Relaxed surfaces of BeS2Zn (Cm)

Miller indices refer to the conventional cell with roughly a = 26.1 Å, b = 3.6 Å, c = 7.3 Å, beta = 98.0°. A slab's termination, or an adsorbate's site, needn't be the most stable one. Unless it was free, the lattice is the bulk crystal's, which may come from another functional.

A (010) slab (30 Be, 60 S and 30 Zn atoms), relaxed in r2SCAN:
120
Lattice="7.2556 0 0 -3.6057 25.7612 0 0 0 22.9722" pbc="T T F"
S -1.809 16.636 6.649
S 1.976 6.63 6.734
S -1.637 22.181 6.663
S 5.284 6.697 6.791
S 5.449 11.932 6.853
S 1.961 1.18 6.99
S 5.293 1.184 6.968
S 1.846 16.38 6.996
S 1.711 22.002 6.982
S 1.848 11.679 7.078
Zn 0.028 7.612 7.266
Zn 0.052 17.666 7.3
Zn 3.611 17.71 7.327
Zn 3.66 23.087 7.271
Zn -0.003 2.197 7.368
Be 3.596 7.637 7.405
Be 0.029 23.052 7.414
Be 3.63 2.19 7.485
Be 0.049 12.627 7.486
Be 3.618 12.656 7.479
Zn -1.754 20.805 8.518
Zn 1.902 5.276 8.604
Zn 5.351 5.309 8.637
Zn -1.799 15.419 8.62
Be 5.378 0.079 8.745
S -0.008 4.006 8.731
Zn 5.401 10.524 8.682
S 0.133 19.467 8.67
S 3.535 19.554 8.657
Be 1.788 20.783 8.679
Be 1.879 0.069 8.764
S 3.634 3.735 8.829
S 3.533 9.129 8.845
S 0.099 9.304 8.776
Be 1.845 10.472 8.804
Be 1.833 15.357 8.811
S 0.035 24.546 8.837
S 3.642 24.802 8.751
S 0.113 14.109 8.901
S 3.547 14.119 8.907
S 1.94 6.609 10.546
S -1.813 16.839 10.501
S 1.725 21.951 10.544
S -1.698 22.117 10.473
S 1.922 1.257 10.567
S 5.334 1.262 10.553
Be 3.631 2.531 10.618
Zn -0.002 2.598 10.614
S 5.311 6.678 10.568
Zn 0.023 7.909 10.635
Be 3.591 7.912 10.638
S 1.844 11.644 10.641
S 5.438 11.87 10.607
S 1.837 16.584 10.585
Zn 0.092 18.121 10.584
Zn 3.559 18.166 10.569
Be 0.044 23.3 10.585
Zn 3.596 23.34 10.563
Be 0.062 12.921 10.673
Be 3.591 12.939 10.679
Be 1.865 0.041 12.299
Be 5.394 0.058 12.293
Zn -1.78 20.79 12.337
Be 1.788 20.793 12.334
S 0.041 24.525 12.331
S 3.64 3.703 12.387
Zn 1.895 5.24 12.389
Zn 5.362 5.286 12.404
S 3.528 9.07 12.428
Be 1.846 10.42 12.387
Zn 5.399 10.459 12.409
S 0.119 14.138 12.405
S 3.531 14.142 12.419
Be 1.829 15.411 12.354
Zn -1.804 15.478 12.358
S 0.137 19.49 12.426
S 3.508 19.559 12.404
S 3.635 24.751 12.365
S -0.01 3.958 12.471
S 0.105 9.236 12.499
S 1.916 1.228 14.071
S 5.349 1.238 14.065
S 1.838 11.665 14.135
S 1.831 16.616 14.144
S 1.73 22.01 14.127
Be 3.636 2.476 14.161
S 5.445 11.921 14.222
Be 0.076 12.95 14.208
Be 3.575 12.959 14.227
S -1.811 16.887 14.241
S -1.704 22.185 14.197
Be 0.042 23.353 14.168
S 1.936 6.586 14.302
S 5.338 6.673 14.315
Be 3.591 7.903 14.293
Zn 3.548 18.19 14.335
Zn 3.598 23.405 14.29
Zn 0.004 2.538 14.352
Zn 0.099 18.157 14.368
Zn 0.049 7.924 14.454
Be 1.827 15.071 15.487
Be -1.754 25.508 15.486
Be 1.815 25.537 15.493
Zn 5.414 4.829 15.645
Be 1.832 10.172 15.558
Zn -1.806 15.077 15.604
Be 1.793 20.518 15.567
Zn 1.855 4.785 15.673
Zn 5.463 10.206 15.701
Zn -1.775 20.493 15.707
S 0.045 24.559 15.895
S 3.649 3.5 15.976
S 3.514 9.121 15.99
S 0.158 14.06 15.982
S 3.491 14.064 16.004
S 3.646 24.812 16.119
S 0.173 19.511 16.238
S 3.481 19.578 16.181
S -0.006 3.756 16.323
S 0.166 9.3 16.309

A (912) slab (30 Be, 60 S and 30 Zn atoms), relaxed in r2SCAN with the first 40 atoms held:
120
Lattice="10.2399 0 0 -0.045 18.1533 0 0 0 23.4138" pbc="T T F"
S 6.362 3.714 10.644
S 6.444 7.175 10.603
Be 5.164 5.445 10.682
Zn 0.042 5.469 10.702
S 1.357 0.099 10.808
Be 0.104 1.877 10.816
Be 5.125 1.964 10.763
S 1.413 3.585 10.756
S 1.307 7.388 10.791
Zn 5.218 9.121 10.815
Zn 10.2 9.255 10.754
S 1.209 11.204 10.849
S 1.224 14.717 10.766
S 6.522 11.012 10.93
Be -0.01 12.935 10.858
Zn 5.163 12.874 10.871
Be 0.038 16.496 10.869
Zn 5.097 16.571 10.858
S 6.446 0.307 10.972
S 6.49 14.74 10.995
S 3.894 5.372 12.419
S 3.813 1.911 12.461
Be 2.615 3.641 12.498
Zn 7.732 3.665 12.518
Be 7.795 0.073 12.632
Be 2.575 0.16 12.579
S 9.104 1.782 12.573
S 8.998 5.585 12.608
Zn 2.669 7.317 12.631
Zn 7.651 7.451 12.57
S 8.914 12.913 12.583
S 9.002 16.449 12.624
S 3.973 9.208 12.747
S 8.899 9.4 12.666
Zn 2.613 11.07 12.688
Be 7.681 11.131 12.675
Be 7.729 14.692 12.685
Zn 2.548 14.767 12.674
S 3.94 12.937 12.811
S 3.852 16.656 12.788
S 6.509 11.08 6.884
S 1.13 7.309 7.006
S 1.179 10.732 6.953
S 1.637 0.216 7.136
S 6.486 7.084 7.089
S 1.567 14.607 7.098
S 6.384 14.946 7.074
S 6.268 0.168 7.16
S 6.431 3.614 7.226
S 1.51 3.967 7.223
Zn 5.545 9.111 7.413
Be 0.218 9.035 7.53
Zn 0.377 12.751 7.505
Zn 5.416 12.958 7.471
Zn 0.459 2.044 7.614
Be 5.507 5.379 7.64
Be 0.322 5.562 7.605
Zn 0.471 16.493 7.578
Be 5.413 1.914 7.702
Be 5.329 16.573 7.664
S 8.901 5.473 8.825
Be 7.671 7.2 8.819
Zn 2.57 7.305 8.815
S 8.882 8.986 8.83
Be 7.675 3.712 8.924
S 3.862 9.209 8.935
Zn 2.464 11.034 8.861
Zn 7.681 10.992 8.885
Be 2.619 0.144 8.989
Zn 7.677 0.21 8.988
S 3.861 1.908 9.044
Be 2.649 3.709 8.976
S 3.935 5.409 8.969
S 3.754 12.974 9.023
Be 2.53 14.698 8.962
Zn 7.672 14.745 8.984
S 3.741 16.496 8.977
S 9.022 2.078 9.127
S 9.027 12.862 9.108
S 9.074 16.564 9.133
S 1.342 3.583 14.23
S 1.285 0.105 14.266
Be 0.086 1.834 14.344
S 6.551 0.008 14.385
S 6.411 3.75 14.437
S 6.349 11.11 14.357
S 6.441 14.677 14.397
Be 0.001 16.521 14.431
Zn 5.1 1.855 14.463
Zn 5.056 5.625 14.476
S 6.335 7.559 14.474
Be 5.15 9.321 14.508
Be 5.189 12.898 14.51
Be 5.207 16.441 14.478
Zn 0.051 5.498 14.573
S 1.366 7.412 14.571
S 1.323 11.123 14.647
Zn 10.158 12.972 14.618
S 1.289 14.831 14.617
Zn 10.195 9.263 14.66
Be 8.145 0.059 15.666
Zn 2.939 0.03 15.84
Be 2.95 7.54 15.842
Be 2.99 11.106 15.808
Be 2.996 14.644 15.769
Be 7.968 14.78 15.775
Zn 8.113 3.642 15.907
Zn 2.898 3.787 15.895
Zn 7.99 7.396 16.034
Zn 7.909 11.151 16.017
S 9.218 1.712 16.122
S 9.007 16.49 16.131
S 3.914 9.326 16.202
S 3.933 12.875 16.197
S 4.065 16.298 16.233
S 3.809 5.791 16.421
S 3.974 1.907 16.497
S 8.839 13.129 16.518
S 9.113 5.522 16.571
S 9.004 9.3 16.649

A (10-2) slab (30 Be, 60 S and 30 Zn atoms), relaxed in r2SCAN with the first 40 atoms held:
120
Lattice="3.6129 0 0 0 51.5224 0 0 0 23.2823" pbc="T T F"
S 0 19.117 10.598
Zn 1.806 20.567 10.636
S 0 24.575 10.62
S 0 29.563 10.632
S 0 8.984 10.724
Zn 1.806 10.409 10.739
S 0 13.881 10.726
Zn 1.806 15.303 10.686
Be 1.806 25.733 10.674
Be 1.806 30.763 10.691
S 0 35.029 10.747
Be 1.806 36.202 10.742
Be 1.806 -0.003 10.814
S 0 3.624 10.838
Zn 1.806 5.035 10.765
S 0 39.905 10.769
Be 1.806 41.108 10.771
Zn 1.806 46.38 10.831
S 0 44.956 10.871
S 0 50.349 10.861
S 1.806 31.996 12.412
Zn 0 33.446 12.45
S 1.806 37.454 12.434
S 1.806 42.442 12.446
S 1.806 21.863 12.538
S 1.806 26.761 12.539
Zn 0 28.182 12.5
Be 0 38.612 12.487
Be 0 43.642 12.505
S 1.806 1.262 12.582
Be 0 2.465 12.585
Zn 0 7.736 12.645
Be 0 12.876 12.628
Zn 0 17.914 12.579
Zn 0 23.288 12.552
S 1.806 47.908 12.561
Be 0 49.081 12.556
S 1.806 6.313 12.685
S 1.806 11.705 12.675
S 1.806 16.503 12.652
S 0 44.796 6.834
S 0 34.701 6.854
S 0 50.352 6.918
S 0 3.852 7.003
S 0 9.248 6.973
S 0 29.197 7.049
S 0 19.089 7.057
S 0 39.451 7.058
S 0 14.197 7.241
S 0 24.627 7.188
Zn 1.806 45.968 7.381
Be 1.806 4.73 7.488
Be 1.806 10.116 7.478
Zn 1.806 20.306 7.523
Zn 1.806 30.398 7.539
Zn 1.806 35.853 7.466
Zn 1.806 40.644 7.515
Be 1.806 51.16 7.479
Be 1.806 15.111 7.635
Be 1.806 25.518 7.66
Zn 0 7.747 8.721
Zn 0 2.45 8.828
S 1.806 6.298 8.789
S 1.806 11.688 8.783
Be 0 12.855 8.844
S 1.806 16.75 8.843
Be 0 17.939 8.799
S 1.806 22.141 8.861
Be 0 23.346 8.852
Be 0 28.242 8.907
Zn 0 33.56 8.865
Zn 0 43.715 8.874
S 1.806 47.652 8.877
Zn 0 49.086 8.861
S 1.806 1.032 8.969
S 1.806 27.054 9.031
S 1.806 32.096 9.032
Be 0 38.619 8.989
S 1.806 42.293 9.034
S 1.806 37.453 9.081
S 0 3.831 14.24
S 0 44.927 14.207
S 0 50.324 14.247
S 0 14.147 14.335
S 0 39.709 14.274
Be 1.806 51.505 14.342
Be 1.806 5.031 14.385
Be 1.806 15.335 14.412
Be 1.806 25.725 14.431
S 0 29.44 14.445
S 0 34.76 14.385
Zn 1.806 36.194 14.425
Zn 1.806 41.138 14.42
Zn 1.806 46.389 14.401
S 0 9.251 14.45
Be 1.806 10.456 14.453
S 0 19.199 14.545
S 0 24.565 14.481
Zn 1.806 30.859 14.502
Zn 1.806 20.648 14.566
Zn 0 2.132 15.727
Zn 0 7.355 15.723
Be 0 12.592 15.673
Be 0 17.513 15.701
Be 0 27.859 15.705
Be 0 23.013 15.811
Be 0 38.323 15.775
Zn 0 43.373 15.849
Zn 0 48.678 15.814
Zn 0 33.144 15.947
S 1.806 11.702 16.138
S 1.806 16.581 16.093
S 1.806 26.96 16.113
S 1.806 0.932 16.207
S 1.806 6.119 16.172
S 1.806 22.152 16.316
S 1.806 37.505 16.334
S 1.806 47.517 16.419
S 1.806 31.992 16.514
S 1.806 42.232 16.457

A (110) slab (15 Be, 30 S and 15 Zn atoms), relaxed in r2SCAN with the first 20 atoms held:
60
Lattice="7.2556 0 0 -1.8029 13.0067 0 0 0 24.1049" pbc="T T F"
S 1.953 5.993 10.548
S 5.308 6.071 10.559
Zn 0.034 7.26 10.726
Be 3.588 7.293 10.73
S 1.855 10.995 11.249
S 5.44 11.255 11.286
Be 0.088 12.249 11.425
Be 3.575 12.274 11.429
S 3.641 2.817 11.927
S -0.01 3.099 11.966
Zn 1.912 4.333 12.139
Zn 5.345 4.384 12.146
S 3.53 8.231 12.686
S 0.108 8.406 12.71
Be 1.857 9.553 12.871
Zn 5.399 9.597 12.877
S 1.939 0.151 13.377
S 5.325 0.163 13.379
Zn 0.003 1.436 13.557
Be 3.635 1.405 13.553
S 1.989 6.489 6.794
S 5.284 6.548 6.852
Zn 0.032 7.343 7.403
Be 3.605 7.38 7.56
S 5.452 11.804 7.585
S 1.85 11.533 7.761
S -0.002 3.539 8.114
Be 0.05 12.421 8.288
Be 3.621 12.451 8.284
S 3.641 3.296 8.388
Zn 1.895 4.754 8.361
Zn 5.371 4.779 8.381
S 0.104 8.911 9.098
S 3.538 8.743 9.16
Be 1.845 10.053 9.244
Zn 5.413 10.127 9.158
Zn 0.007 2.065 9.77
S 1.916 0.693 9.903
S 5.354 0.707 9.903
Be 3.636 1.96 9.893
S 1.937 5.556 14.182
S 5.339 5.641 14.207
Be 3.592 6.873 14.344
Zn 0.051 6.899 14.453
S 1.839 10.507 14.779
S 5.45 10.757 14.904
Be 0.087 11.747 14.981
Be 3.573 11.757 14.992
Zn 1.864 3.71 15.346
Zn 5.4 3.753 15.316
S 3.644 2.347 15.537
S -0.007 2.607 15.8
Be 1.834 8.837 15.977
Zn 5.462 8.854 16.116
S 3.515 7.742 16.26
Be 3.637 0.601 16.629
S 0.165 7.862 16.573
Zn 0.002 0.533 16.743
S 0.176 12.559 16.956
S 3.484 12.554 16.973
